Relaxed surfaces of Hf8O15F2 (P-1)

Miller indices refer to the conventional cell with roughly a = 5.1 Å, b = 5.2 Å, c = 21.6 Å, alpha = 92.5°, beta = 92.6°, gamma = 89.8°. A slab's termination, or an adsorbate's site, needn't be the most stable one. Unless it was free, the lattice is the bulk crystal's, which may come from another functional.

A (-113) slab (16 F, 64 Hf and 120 O atoms), relaxed in r2SCAN:
200
Lattice="7.2522 0 0 1.7232 24.1592 0 0 0 29.1028" pbc="T T F"
F 5.691 10.928 6.822
F 1.711 10.464 7.11
O 4.392 16.055 8.013
O 3.409 12.396 8.173
O 7.396 21.971 8.428
O 1.561 15.448 8.508
Hf 5.275 11.582 8.551
O 5.527 13.667 8.614
O 6.484 18.245 8.615
O 1.405 3.805 8.814
Hf 3.505 14.461 8.768
Hf 2.013 11.043 8.889
O 7.371 11.91 8.937
O 0.5 0.048 9.013
O 4.545 21.41 8.951
O 3.977 9.965 9.082
O 8.482 19.601 9.195
Hf 6.52 20.387 9.213
O 5.804 3.267 9.337
Hf 7.395 14.067 9.305
Hf 8.288 17.456 9.288
O 3.489 6.047 9.359
O 1.563 8.916 9.395
O 3.061 17.975 9.379
Hf 4.955 17.136 9.534
O 2.487 1.43 9.595
Hf 0.54 2.217 9.606
Hf 4.026 23.437 9.692
O 6.054 23.977 9.716
O 5.497 7.481 9.802
Hf 3.134 20.061 9.773
Hf 3.499 8.15 9.899
Hf 7.927 23.116 9.927
Hf 5.29 5.273 10.048
O 1.985 13.364 9.998
O 6.78 15.991 9.952
O 7.311 5.791 10.134
Hf 4.399 1.902 10.153
Hf 1.947 4.941 10.315
Hf 7.414 7.848 10.447
O 4.988 19.291 10.43
O 2.499 21.971 10.393
O 4.022 15.365 10.477
F 5.147 11.952 10.681
O 6.249 1.135 10.797
O 3.761 3.822 10.763
O 6.95 21.388 10.892
F 6.823 9.713 11.103
F 2.331 11.149 11.112
O 2.028 7.129 11.166
O 0.976 3.229 11.272
O 6.988 13.847 11.344
O 8.125 17.663 11.28
F 4.047 8.908 11.679
O 3.889 23.652 11.673
O 2.757 19.788 11.811
O 5.254 17.089 11.861
O 5.123 5.547 12.02
Hf 1.741 13.001 11.982
O 1.763 15.179 12.096
Hf 7.093 15.929 12.077
O 4.029 1.636 12.186
O 8.227 23.111 12.247
O 7.016 7.654 12.527
Hf 5.62 12.699 12.535
O 3.673 13.407 12.503
Hf 3.71 15.605 12.482
Hf 4.692 19.01 12.529
Hf 2.82 21.942 12.506
O 2.228 4.974 12.625
O 7.507 11.723 12.643
O 4.72 21.177 12.611
Hf 5.959 0.875 12.913
Hf 4.086 3.814 12.886
O 6.644 19.484 12.902
Hf 6.697 21.633 12.896
O 5.986 3.048 12.967
Hf 8.535 18.745 12.987
O 5.15 10.794 13.095
Hf 7.053 9.836 13.238
O 3.13 17.563 13.188
O 0.657 1.354 13.258
Hf 0.711 3.502 13.282
Hf 1.683 6.913 13.294
O 1.747 9.101 13.257
O 5.62 14.872 13.263
Hf 2.545 0.617 13.375
O 8.607 20.891 13.646
O 6.108 23.57 13.598
O 3.629 7.357 13.693
Hf 3.7 9.484 13.738
Hf 5.545 6.639 13.763
O 7.592 17.005 13.759
O 2.624 2.754 14.011
O 7.369 5.443 13.974
F 1.399 13.593 14.041
O 3.282 23.071 14.14
O 5.638 8.707 14.427
O 4.564 4.927 14.509
F 2.996 11.318 14.454
F 5.979 12.842 14.649
O 4.411 19.232 14.593
O 3.338 15.452 14.676
O 5.694 1.088 14.963
F 7.576 10.566 15.061
O 1.606 18.716 15.128
O 6.351 21.405 15.091
O 1.384 7.154 15.344
Hf 3.43 17.52 15.34
Hf 5.276 14.675 15.365
O 5.346 16.802 15.41
O 2.867 0.589 15.505
O 0.368 3.268 15.457
Hf 6.431 23.542 15.728
O 3.356 9.287 15.84
O 7.229 15.058 15.846
Hf 7.292 17.246 15.809
Hf 8.264 20.657 15.821
O 8.318 22.805 15.845
O 5.845 6.596 15.915
Hf 1.922 14.324 15.865
O 3.826 13.365 16.008
Hf 0.441 5.414 16.116
O 2.99 21.112 16.136
Hf 2.279 2.527 16.206
O 2.332 4.676 16.201
Hf 4.89 20.345 16.216
Hf 3.016 23.284 16.19
O 4.255 2.982 16.492
O 1.468 12.436 16.46
O 6.748 19.185 16.477
Hf 6.155 2.217 16.597
Hf 4.283 5.149 16.574
Hf 5.266 8.554 16.621
O 5.302 10.752 16.6
Hf 3.356 11.46 16.568
O 1.959 16.506 16.576
O 0.748 1.048 16.856
O 4.947 22.523 16.917
Hf 1.882 8.23 17.026
O 7.213 8.981 17.006
Hf 7.235 11.158 17.121
O 3.852 18.612 17.083
O 3.721 7.07 17.242
O 6.218 4.371 17.291
O 5.087 0.507 17.43
F 4.929 15.252 17.424
O 0.851 6.497 17.823
O 1.987 10.312 17.758
O 8 20.93 17.831
O 6.947 17.03 17.937
F 6.644 13.01 17.991
F 2.153 14.446 17.999
O 2.025 2.771 18.211
O 5.214 20.337 18.34
O 2.727 23.024 18.306
F 3.828 12.207 18.422
O 4.954 8.794 18.626
O 6.477 2.188 18.709
O 3.987 4.868 18.673
Hf 1.561 16.311 18.656
Hf 7.029 19.218 18.788
Hf 4.576 22.257 18.95
O 1.665 18.368 18.969
O 6.99 10.795 19.105
Hf 3.686 18.886 19.055
Hf 1.048 1.043 19.176
O 2.195 8.168 19.151
Hf 5.476 16.009 19.203
Hf 5.842 4.098 19.33
O 3.479 16.678 19.301
O 2.921 0.182 19.387
Hf 4.949 0.722 19.411
Hf 8.435 21.943 19.497
O 6.488 22.729 19.508
Hf 4.021 7.024 19.569
O 5.915 6.184 19.724
O 7.413 15.243 19.707
O 5.487 18.112 19.744
Hf 0.687 6.703 19.814
Hf 1.58 10.093 19.798
O 3.171 20.893 19.766
Hf 2.456 3.772 19.89
O 0.493 4.559 19.908
O 4.999 14.194 20.021
O 8.475 24.111 20.089
O 4.431 2.749 20.152
O 1.604 12.25 20.166
Hf 6.962 13.116 20.214
Hf 5.47 9.698 20.335
O 7.57 20.355 20.289
O 2.491 5.914 20.488
O 3.448 10.492 20.489
O 7.415 8.711 20.595
Hf 3.701 12.577 20.552
O 1.579 2.189 20.674
O 5.567 11.763 20.93
O 4.583 8.104 21.09
F 7.264 13.695 21.993
F 3.284 13.231 22.281

A (11-4) slab (16 F, 64 Hf and 120 O atoms), relaxed in r2SCAN:
200
Lattice="7.3316 0 0 0.4338 25.1172 0 0 0 27.0542" pbc="T T F"
O 3.913 4.082 7.569
O 1.044 10.195 7.621
O 7.321 23.168 7.613
F 6.106 11.921 7.733
O 2.976 17.142 7.703
O 4.796 0.347 8.042
O 1.808 6.367 8.009
O 6.775 3.565 8.134
O 3.781 9.583 8.149
O 3.974 13.575 8.125
O 0.866 19.447 8.104
O 2.841 22.646 8.187
O 7.105 7.781 8.37
F 1.578 15.091 8.379
O 5.697 16.54 8.368
O 2.78 1.754 8.481
Hf 4.766 2.551 8.466
Hf 1.788 8.557 8.463
O 6.171 20.847 8.521
Hf 0.844 21.639 8.516
Hf 3.81 15.594 8.621
Hf 7.309 5.652 8.708
Hf 4.268 11.737 8.722
O 0.921 0.142 8.777
O 5.269 6.162 8.762
Hf 6.363 18.753 8.844
Hf 3.399 24.747 8.755
O 4.321 19.225 8.888
Hf 0.863 2.273 9.026
Hf 3.365 5.336 8.986
Hf 5.206 8.289 9.002
Hf 6.782 24.434 9.02
Hf 0.296 11.263 9.084
Hf 2.41 18.382 9.091
Hf 4.262 21.367 9.084
Hf 7.127 15.339 9.318
F 2.319 11.772 9.4
O 1.521 4.221 9.502
O 5.873 10.226 9.524
O 4.926 23.325 9.536
O 0.5 17.33 9.584
O 6.335 1.545 9.728
O 3.337 7.546 9.696
O 7.459 13.322 9.652
O 2.404 20.636 9.796
O 4.317 3.649 10.063
O 1.181 9.514 10.091
F 5.211 14.783 10.105
O 7.711 22.739 10.109
O 3.249 16.683 10.233
O 3.136 0.003 10.708
O 0.163 6.02 10.664
O 4.639 12.076 10.651
O 6.618 19.185 10.77
F 2.58 13.974 10.94
O 1.238 2.161 11.079
O 5.578 8.147 11.056
O 4.654 21.287 11.128
O 0.315 15.429 11.245
O 3.069 5.482 11.287
O 6.474 24.594 11.323
O 7.44 11.436 11.354
O 2.064 18.573 11.422
Hf 1.193 4.345 11.612
O 3.591 9.604 11.646
Hf 5.526 10.334 11.631
F 5.576 17.02 11.582
Hf 4.602 23.457 11.649
O 6.591 3.607 11.736
Hf 0.701 13.416 11.712
Hf 7.626 17.483 11.728
Hf 6.613 1.451 11.848
Hf 3.634 7.44 11.818
O 2.661 22.725 11.753
Hf 2.686 20.572 11.9
Hf 4.609 4.069 12.037
Hf 1.632 10.042 12.024
Hf 0.689 23.191 12.073
O 4.654 1.927 12.202
O 1.687 7.915 12.218
Hf 3.62 17.172 12.21
Hf 2.733 1.226 12.331
Hf 7.088 7.222 12.303
Hf 4.067 13.244 12.251
O 0.735 21.048 12.307
F 6.105 13.633 12.42
Hf 6.134 20.338 12.391
O 2.28 12.069 12.526
O 0.86 0.064 12.611
O 5.217 6.047 12.594
O 4.245 19.189 12.616
O 2.678 3.388 12.819
O 7.013 9.353 12.808
O 3.973 15.224 12.774
O 6.084 22.502 12.872
F 1.707 16.67 13.03
O 0.705 5.554 13.175
O 4.956 11.502 13.164
O 4.101 24.665 13.215
O 7.027 18.63 13.31
O 1.038 13.89 13.744
O 3.964 7.855 13.839
O 6.926 1.849 13.879
O 3.109 21.018 13.89
F 6.358 15.85 14.025
O 4.953 4.015 14.236
O 1.981 10.019 14.182
O 1.052 23.167 14.246
O 4.092 17.296 14.281
O 6.771 7.339 14.443
O 3.819 13.331 14.439
O 2.414 1.356 14.461
O 5.785 20.451 14.528
F 1.96 18.887 14.634
Hf 4.898 6.176 14.723
O 7.33 11.472 14.747
Hf 1.931 12.182 14.663
Hf 0.543 0.181 14.752
Hf 4.444 15.349 14.844
Hf 3.997 19.276 14.803
O 6.378 24.605 14.836
O 2.977 5.476 14.853
Hf 3.022 3.334 15.017
Hf 7.376 9.329 14.981
Hf 6.433 22.478 15.03
Hf 1.018 5.952 15.206
Hf 5.379 11.948 15.154
Hf 4.431 25.081 15.236
O 1.04 3.796 15.318
O 5.404 9.795 15.301
Hf 0.439 15.037 15.326
Hf 7.363 19.104 15.342
Hf 6.438 3.058 15.442
Hf 3.463 9.063 15.405
Hf 2.538 22.186 15.423
O 4.474 22.916 15.408
F 2.489 15.5 15.472
O 6.001 13.947 15.632
O 1.591 7.926 15.732
O 0.625 21.084 15.7
O 4.562 1.921 15.767
O 0.418 17.091 15.809
O 3.41 11.233 15.926
O 6.393 5.242 15.975
O 2.487 24.373 15.999
F 5.485 18.546 16.114
O 4.495 7.4 16.346
O 1.446 13.335 16.284
O 0.137 1.383 16.391
O 3.426 20.444 16.404
O 4.816 15.837 16.821
O 0.354 9.781 16.946
F 2.854 17.737 16.949
O 3.314 3.754 16.991
O 6.884 23.006 16.963
O 1.295 5.858 17.326
O 5.661 11.884 17.258
O 0.605 19.198 17.402
O 4.728 24.974 17.359
O 3.139 9.195 17.518
O 7.565 15.19 17.47
O 2.192 22.294 17.53
O 6.11 3.182 17.552
Hf 0.938 17.181 17.737
F 5.745 20.748 17.654
Hf 6.768 5.13 18.028
Hf 1.283 8.086 18.035
Hf 3.803 11.153 17.97
Hf 5.655 14.138 17.963
Hf 0.437 21.258 17.97
Hf 4.266 2.067 18.068
Hf 2.859 24.231 18.053
O 3.743 13.295 18.166
Hf 1.702 13.767 18.211
O 2.362 1.241 18.292
Hf 0.322 1.75 18.346
O 6.71 7.261 18.277
Hf 4.666 7.773 18.299
Hf 3.796 20.784 18.333
Hf 4.255 16.926 18.433
Hf 7.221 10.881 18.538
O 1.894 11.673 18.534
Hf 2.865 4.852 18.588
O 4.851 5.649 18.573
Hf 6.277 23.963 18.591
O 2.368 15.98 18.687
F 6.487 17.429 18.676
O 0.96 24.739 18.684
O 0.856 3.838 18.92
O 5.224 9.874 18.867
O 4.091 18.945 18.93
O 4.284 22.937 18.905
O 5.823 1.036 19.046
O 2.835 7.056 19.012
O 7.199 13.073 18.95
F 1.959 20.599 19.321
O 0.743 9.352 19.441
O 5.089 15.379 19.351
O 7.021 22.325 19.433
O 3.718 3.321 19.485

A (-112) slab (12 F, 48 Hf and 90 O atoms), relaxed in r2SCAN:
150
Lattice="7.2522 0 0 -1.8273 22.754 0 0 0 26.1468" pbc="T T F"
F 1.957 13.011 6.898
F 5.234 12.499 7.186
O 4.036 2.337 7.657
O 0.677 1.928 8.039
O 5.019 5.87 8.072
Hf 5.84 1.506 8.294
O -0.314 14.295 8.432
O 2.114 5.256 8.479
O 2.574 22.688 8.535
Hf 4.043 4.281 8.626
Hf 2.596 1.021 8.682
O 6.004 3.454 8.723
Hf 1.55 13.429 8.7
O 0.655 17.912 8.796
O -0.193 7.959 8.934
Hf 5.546 12.873 9.02
O -0.377 22.172 8.958
Hf 0.733 3.789 9.098
O 0.261 11.796 9.066
O 3.63 13.678 9.148
O 1.807 15.475 9.059
O 5.094 17.219 9.214
O 5.11 10.725 9.302
Hf -0.218 16.227 9.331
Hf 1.611 7.122 9.515
O 3.629 7.609 9.607
O 1.806 9.306 9.595
O 2.529 2.916 9.657
Hf -0.197 9.936 9.748
O 2.808 19.925 9.711
Hf 5.52 6.756 9.774
Hf 3.67 15.746 9.803
O 0.087 5.567 10.002
O 5.86 1.14 10.184
Hf 3.733 9.57 10.254
Hf 4.587 19.068 10.287
O 5.515 14.937 10.394
Hf 1.228 18.768 10.445
O 4.44 4.997 10.454
O -0.67 19.584 10.503
Hf 2.849 21.96 10.508
O 4.715 21.216 10.605
O 2.92 0.605 10.673
O 3.056 17.543 10.715
O 5.581 8.74 10.871
F 1.424 13.482 10.886
Hf -0.576 21.689 10.863
O 0.368 3.187 11.066
F 3.171 11.304 11.18
F 5.819 12.626 11.241
O 0.295 16.865 11.151
O 1.488 7.036 11.494
O 1.288 20.868 11.527
F 0.296 10.451 11.599
Hf 2.276 2.331 11.77
O 3.267 15.243 11.788
O 0.733 0.736 12.035
O 5.839 6.413 12.019
Hf 6.112 1.975 12.055
O 4.243 2.732 12.058
Hf 0.4 5.193 12.094
O 2.302 4.431 12.152
O 3.358 9.069 12.306
Hf 5.27 14.348 12.337
O 4.431 18.956 12.278
O 5.131 0.115 12.384
Hf 4.304 4.847 12.517
O 1.544 18.411 12.714
Hf 1.882 13.956 12.821
O 5.282 16.44 12.775
Hf 3.355 17.192 12.792
O 3.807 13.048 12.949
O -0.056 14.643 12.901
O 6.21 3.997 13.031
Hf 5.286 8.213 12.964
O -0.937 21.064 13.116
O 5.329 10.418 13.245
O 1.466 12.013 13.198
Hf -0.013 16.848 13.183
Hf 3.392 11.105 13.326
O 3.73 6.65 13.433
Hf 1.919 7.869 13.355
O -0.008 8.621 13.372
Hf 0.97 20.214 13.63
O 1.97 2.192 13.763
Hf 0.003 10.713 13.81
O 1.916 15.992 13.841
O 0.842 6.105 13.869
O 2.971 20.63 13.995
Hf 0.989 0.332 14.092
O 6.368 1.571 14.112
O -0.565 18.648 14.128
Hf 4.873 19.868 14.053
O 1.031 22.329 14.088
O 2.007 9.818 14.359
Hf 2.997 22.729 14.377
F 4.978 14.61 14.548
O 3.985 4.193 14.62
O 3.785 18.024 14.653
F -0.546 12.434 14.906
O 4.979 8.196 14.996
F 2.103 13.757 14.967
O 4.906 21.874 15.081
Hf 5.85 3.372 15.284
F 3.85 11.579 15.261
O -0.308 16.321 15.276
O 2.218 7.518 15.432
O 4.181 1.702 15.474
O 0.559 3.845 15.542
Hf 2.424 3.101 15.639
O 5.943 5.477 15.644
Hf 4.046 6.293 15.702
O 0.834 20.064 15.693
O -0.241 10.124 15.753
Hf 0.686 5.993 15.86
Hf 1.541 15.49 15.892
O 1.241 1.167 15.962
O 5.186 19.493 16.144
Hf 1.604 9.315 16.344
O 2.466 5.136 16.435
Hf 5.471 15.124 16.399
Hf -0.247 18.305 16.372
O 1.645 17.452 16.54
O 2.745 22.145 16.49
O 3.468 15.755 16.552
Hf 3.663 17.939 16.632
Hf 5.492 8.834 16.816
O 0.163 14.336 16.845
O 0.18 7.842 16.933
O 1.644 11.383 16.999
Hf 4.541 21.271 17.048
O 3.467 9.586 17.088
Hf -0.272 12.188 17.127
O 5.012 13.264 17.081
O 5.65 2.888 17.189
O 5.466 17.102 17.213
O 4.618 7.149 17.351
Hf 3.724 11.632 17.446
O -0.73 21.606 17.424
Hf 4.505 1.286 17.465
Hf 1.231 20.78 17.521
O 2.699 2.373 17.612
O 5.587 10.766 17.715
O 3.16 19.805 17.668
Hf 1.261 0.801 17.853
O 6.424 0.379 18.108
O 0.254 19.191 18.074
O 1.237 22.724 18.49
F 0.039 12.561 18.961
F 3.316 12.05 19.249

A (114) slab (16 F, 64 Hf and 120 O atoms), relaxed in r2SCAN:
200
Lattice="7.3316 0 0 -0.165 26.9865 0 0 0 27.023" pbc="T T F"
O 4.857 3.184 7.611
O 0.132 7.068 7.849
O 2.06 3.938 7.926
O 0.561 23.672 7.956
O 7.236 1.502 8.111
O 3.708 17.046 8.184
O 4.988 24.346 8.211
O 3.398 0.609 8.294
O 6.771 10.254 8.448
O 0.794 17.73 8.435
O 2.886 21.87 8.388
O 6.025 15.231 8.569
O 6.403 21.026 8.582
Hf 5.258 1.618 8.697
Hf 3.874 4.482 8.743
F 2.671 6.235 8.657
F 1.826 8.899 8.723
O 3.904 11.115 8.665
Hf 1.664 2.05 8.755
F 5.909 5.142 8.819
Hf 0.657 5.421 8.808
O 2.226 14.38 8.784
F 5.073 7.97 8.854
Hf 0.923 22.034 8.98
Hf 4.653 22.435 9.031
Hf 6.875 24.926 9.114
Hf 7.139 8.442 9.191
Hf 4.077 15.389 9.178
Hf 0.449 15.804 9.239
Hf 3.539 25.68 9.173
Hf 2.685 18.297 9.341
Hf 6.687 19.056 9.409
O 5.459 26.559 9.466
Hf 3.624 9.277 9.609
Hf 5.85 11.595 9.561
Hf 2.491 12.44 9.617
O 1.487 25.642 9.574
O 1.269 19.931 9.713
O 3.677 2.737 9.815
O 4.624 19.034 9.794
O 4.429 13.276 9.931
O 0.731 3.61 9.976
O 0.43 12.364 9.966
O 6.615 23.189 10.114
O 2.399 16.553 10.319
O 3.667 23.893 10.253
O 0.34 6.599 10.367
O 6.773 17.234 10.446
O 1.333 1.173 10.546
O 5.377 9.877 10.571
O 5.867 1.895 10.746
O 2.572 10.614 10.737
O 3.825 5.049 10.762
O 4.372 21.535 10.842
O 0.156 14.867 11.031
O 1.461 22.219 11.019
O 3.467 26.524 11.055
O 3.146 8.085 11.18
O 4.583 15.56 11.211
O 6.613 19.81 11.32
O 6.893 25.472 11.279
O 0.315 8.887 11.414
O 2.402 13.187 11.513
O 2.708 18.83 11.528
Hf 1.447 26.448 11.58
Hf 0.329 2.627 11.686
O 5.856 12.129 11.725
Hf 5.394 26.965 11.687
Hf 4.304 3.203 11.769
F 6.201 4.145 11.849
Hf 4.586 19.796 11.824
F 5.437 6.867 11.851
Hf 1.196 20.302 11.931
Hf 0.384 13.124 12.03
Hf 3.35 22.969 12.017
Hf 4.335 13.624 12.123
Hf -0.089 23.455 12.108
F 2.333 2.814 12.203
Hf 6.465 16.299 12.215
F 1.584 5.429 12.255
Hf 3.491 6.34 12.33
Hf 3.032 16.768 12.305
Hf 0.124 6.949 12.402
Hf 2.193 9.577 12.442
O 1.832 24.44 12.391
Hf 6.147 10.063 12.514
O 4.938 17.752 12.606
O 5.257 23.4 12.619
O 0.083 0.633 12.665
O 0.731 11.077 12.818
O 1.034 16.742 12.805
O 4.623 1.51 12.923
O 3.024 21.028 12.937
O 4.139 9.97 13.035
O 6.146 14.356 13.123
O 0.172 21.749 13.16
O 3.993 4.526 13.288
O 3.298 15.06 13.34
O 1.897 7.648 13.361
O 4.844 25.998 13.387
O 6.498 8.412 13.636
O 0.181 2.897 13.735
O 0.711 19.35 13.683
O 2.112 26.763 13.662
O 3.838 12.661 13.863
O 5.195 20.054 13.9
O -0.13 24.44 13.988
O 6.883 5.914 14.1
O 0.985 13.383 14.086
O 2.975 17.668 14.218
O 3.278 23.333 14.205
O 4.092 6.791 14.358
O 6.084 11.011 14.404
O 6.403 16.658 14.417
Hf 5.194 24.347 14.509
Hf 4.05 0.475 14.621
O 2.178 9.97 14.632
Hf 1.816 24.833 14.581
Hf 0.683 1.084 14.693
Hf 0.977 17.642 14.718
F 2.591 1.994 14.768
F 1.842 4.609 14.82
Hf 4.876 18.111 14.808
Hf 4.099 10.955 14.915
Hf 7.006 20.786 14.9
Hf 0.659 11.442 15.006
Hf 3.626 21.286 14.993
Hf 2.813 14.109 15.092
F 6.069 0.557 15.172
F 5.305 3.279 15.174
Hf 6.755 14.614 15.199
Hf 7.202 4.221 15.254
Hf 3.846 4.796 15.337
Hf 5.947 7.445 15.336
O 5.485 22.281 15.298
Hf 2.562 7.962 15.443
O 1.302 15.58 15.495
O 1.608 21.223 15.51
O 3.694 25.523 15.609
O 4.449 8.938 15.744
O 4.728 14.6 15.703
O 6.758 18.851 15.812
O 0.863 26.325 15.842
O 0.543 7.886 15.968
O 2.549 12.191 16.004
O 3.853 19.543 15.992
O 6.969 12.875 16.181
O 0.349 2.374 16.261
O 5.639 5.529 16.277
O 1.437 23.796 16.286
O 2.842 6.251 16.477
O 5.964 24.534 16.452
O 4.568 17.177 16.577
O 3.835 0.825 16.656
O 1.611 17.857 16.704
O 0.342 10.517 16.77
O 4.727 11.222 16.909
O 3.444 3.813 17.047
O 6.912 21.134 17.092
O 3.58 22.046 17.057
O 0.498 4.686 17.208
O 6.717 15.376 17.229
O 2.74 14.479 17.31
O 2.523 8.768 17.449
Hf 1.518 21.971 17.406
Hf 0.386 25.133 17.414
Hf 5.491 22.815 17.462
O 5.882 7.851 17.557
Hf 4.654 15.354 17.614
Hf 1.324 16.114 17.682
Hf 0.471 8.73 17.85
Hf 3.561 18.606 17.784
Hf -0.067 19.022 17.845
Hf 4.202 25.969 17.832
Hf 4.466 9.484 17.909
Hf 6.688 11.975 17.992
Hf 3.087 12.376 18.043
Hf 3.517 2.003 18.215
F 5.597 2.281 18.204
O 1.784 20.03 18.239
F 6.268 26.44 18.169
Hf 0.3 2.942 18.28
Hf 2.51 5.374 18.268
Hf 6.248 5.806 18.326
F 2.183 25.511 18.3
F 1.503 1.189 18.366
O 4.938 13.385 18.441
O 0.105 23.296 18.358
O 5.316 19.18 18.454
O 1.124 12.54 18.635
O 3.216 16.68 18.588
O 4.571 24.156 18.575
O 0.776 6.815 18.729
O 6.353 10.064 18.812
O 0.302 17.364 18.839
O 4.27 5.922 18.912
O 2.115 3.485 19.097
O 3.449 10.738 19.067
O 4.043 0.356 19.174
O 6.649 4.24 19.412

A (113) slab (16 F, 64 Hf and 120 O atoms), relaxed in r2SCAN:
200
Lattice="7.3316 0 0 -3.7559 24.9819 0 0 0 28.846" pbc="T T F"
O 0.186 15.894 7.644
O 4.57 16.463 7.786
O 2.49 14.098 8.276
O 3.865 6.128 8.45
O 1.271 2.28 8.591
O -1.351 13.348 8.552
Hf -0.89 17.298 8.611
O 3.164 9.305 8.681
Hf 3.148 17.82 8.679
O -2.39 18.831 8.735
O 5.81 3.05 8.835
O 0.307 10.132 8.835
Hf 0.548 14.388 8.834
O 1.084 18.148 8.812
Hf 4.284 14.696 8.857
F 5.551 8.03 9.164
O 3.653 0.649 9.263
F 6.421 5.414 9.336
F 1.474 7.059 9.366
O 3.392 24.776 9.529
Hf 0.29 3.679 9.597
F 2.328 4.316 9.636
Hf 4.406 4.597 9.568
Hf -1.098 11.532 9.643
O 0.701 20.862 9.631
Hf 3.532 7.618 9.661
Hf 2.261 10.741 9.678
Hf 1.678 0.839 9.835
O 0.835 12.408 9.849
O -1.163 15.696 9.819
O -2.178 21.616 9.785
Hf 5.416 1.254 9.854
O 3.21 16.326 9.88
Hf 0.038 8.429 9.991
O 4.179 11.519 9.992
O 2.995 19.063 10.287
O -0.825 18.168 10.62
Hf 3.685 22.974 10.618
Hf 0.983 19.254 10.707
Hf -2.441 19.748 10.709
Hf -0.311 22.237 10.652
O 0.093 2.05 10.833
O 3.938 14.116 10.774
O 1.031 14.832 10.817
O -1.722 23.891 10.839
O 4.484 2.928 10.909
O 1.811 9.13 10.87
O 4.088 5.915 11.01
O -0.985 9.904 10.98
O 1.628 22.99 10.994
O -1.183 12.529 11.423
O 0.233 4.438 11.555
O 5.076 0.572 11.725
O -0.45 7.454 11.689
Hf -0.532 16.214 11.743
O 4.068 8.294 11.83
O 2.275 11.507 11.766
Hf 2.87 15.674 11.785
O -0.634 20.544 11.764
O 3.766 21.257 11.802
O 2.281 1.326 11.851
O 1.37 17.181 11.908
Hf 4.142 12.512 11.978
Hf 0.74 13.038 11.977
O 4.785 16.239 12.228
O 3.611 23.975 12.405
F 1.85 6.341 12.466
O 4.459 18.936 12.641
Hf 4.077 2.136 12.709
Hf 0.724 2.708 12.732
F 2.619 3.668 12.716
O -0.297 22.931 12.723
Hf 5.945 9.09 12.794
Hf 2.567 9.578 12.804
O 1.554 19.659 12.806
O 2.572 13.865 12.875
Hf 1.591 23.948 12.927
F 5.326 4.948 13.014
Hf -0.098 5.862 13.001
Hf 3.869 6.474 12.997
O 4.485 10.597 13.005
O -0.267 14.634 12.987
Hf -1.79 24.491 12.984
F 6.081 2.364 13.206
O 0.563 9.538 13.34
O -0.622 17.398 13.487
Hf 3.479 20.513 13.65
Hf 0.046 20.999 13.746
O 0.24 12.269 13.8
O 2.816 16.338 13.849
O 3.818 0.241 13.877
O 5.639 7.266 13.897
O 1.965 22.03 13.911
O 4.736 13.012 13.984
Hf 4.712 17.407 13.957
Hf 1.306 17.874 13.986
O 1.032 1.142 14.05
O 0.412 4.158 14.128
O 2.913 8.054 14.086
O -1.946 21.002 14.254
O 2.514 10.743 14.592
O 3.912 2.604 14.718
O 3.292 5.621 14.796
O -2.345 23.69 14.76
O -1.396 9.714 14.935
Hf -0.737 13.87 14.86
Hf 3.188 14.337 14.889
O 3.164 18.732 14.862
O 2.26 24.478 14.949
O 0.506 6.522 14.969
O -2.248 15.406 14.997
O 0.329 19.475 15.046
Hf 0.522 10.746 15.1
Hf 4.421 11.231 15.196
O 1.191 14.346 15.359
O 0.006 22.206 15.506
F 5.575 4.399 15.64
Hf 0.455 0.288 15.849
Hf 4.423 0.9 15.845
F 6.33 1.815 15.832
O 3.415 21.147 15.841
Hf 2.358 7.253 15.862
Hf -1.022 7.796 15.919
O 0.835 17.111 15.859
O -0.985 12.085 16.04
O -2.004 17.879 15.971
Hf -1.999 22.167 16.042
F 1.705 3.095 16.13
Hf 3.6 4.054 16.114
Hf 0.247 4.627 16.137
O 0.866 8.813 16.123
Hf 1.955 22.654 16.052
O 3.441 12.808 16.205
F 2.474 0.421 16.38
O 4.289 7.769 16.441
O 3.115 15.505 16.618
O -0.801 14.564 16.938
Hf -0.172 18.707 16.869
Hf 3.757 19.232 16.868
O 2.043 5.436 16.995
O 4.134 10.488 17.044
O -3.5 23.451 17.016
O -0.752 6.191 17.121
O 1.203 11.201 17.082
Hf 1.1 15.53 17.103
Hf -2.302 16.07 17.061
O -1.707 20.238 17.08
O 1.018 24.291 17.157
O 4.091 2.324 17.291
O 1.751 19.215 17.423
O 0.236 0.847 17.836
O -0.16 3.835 17.937
O -1.059 8.754 17.852
O 1.553 21.841 17.866
O 4.232 4.713 18.013
O 2.29 7.853 18.007
O -0.463 16.912 18.029
O -1.243 22.614 17.977
Hf 3.009 11.996 18.137
Hf -0.415 12.49 18.139
O 3.962 17.629 18.072
Hf 4.215 8.771 18.228
Hf 0.879 9.507 18.194
O 1.394 13.576 18.226
O 4.905 12.681 18.559
O 3.721 20.225 18.854
Hf 0.53 23.315 18.855
Hf 6.24 5.508 18.992
Hf 2.646 5.924 19.011
O 4.69 15.418 18.966
O 1.731 16.048 19.027
O -0.267 19.337 18.997
O 2.746 10.129 19.061
F 1.996 2.446 19.21
Hf 4.035 3.083 19.249
O -0.133 10.882 19.215
Hf 1.666 20.212 19.203
Hf -1.692 21.003 19.168
Hf -2.964 24.126 19.185
Hf -0.082 2.165 19.278
O 4.508 6.968 19.317
F 5.235 1.349 19.51
F -0.906 24.685 19.48
O 0.671 6.113 19.583
F 2.349 23.714 19.682
O 5.846 3.712 20.011
O -0.516 13.596 20.034
Hf 3.616 17.048 19.989
Hf 0.021 17.356 20.012
O 0.261 21.613 20.011
O 2.958 12.913 20.111
Hf 4.752 13.925 20.167
Hf 1.459 14.446 20.235
O -2.595 22.439 20.165
O 3.054 4.482 20.255
O 1.919 18.396 20.294
O 0.459 0.635 20.396
O -1.922 17.646 20.57
O 3.33 15.281 21.06
O 0.382 15.85 21.202
